Relaxed structures from a DFT study of gaseous SnOI2; name: diiodooxotin

They can include metastable forms and fragments. An ion may have rearranged or come apart. Learned potentials proposed many of the starting structures.

The neutral form of SnOI2 (2 I, 1 O and 1 Sn atoms, singlet), relaxed in ωB97X-D3(BJ):
4
pbc="F F F"
Sn -0.09 -0.286 -0.108
O -0.603 -1.915 -0.71
I -0.902 2.019 -1.005
I 1.595 0.181 1.822

The cation of SnOI2 (2 I, 1 O and 1 Sn atoms, charge +1, doublet), relaxed in ωB97X-D3(BJ):
4
pbc="F F F"
Sn 0.027 0.035 0.006
O 1.32 1.476 0.13
I 0.385 -1.855 1.656
I -1.732 0.345 -1.792

The anion of SnOI2 (2 I, 1 O and 1 Sn atoms, charge -1, doublet), relaxed in ωB97X-D3(BJ):
4
pbc="F F F"
Sn 0.42 -0.259 -0.552
O -0.545 -1.862 -0.701
I -1.226 1.967 -0.779
I 1.351 0.154 2.032
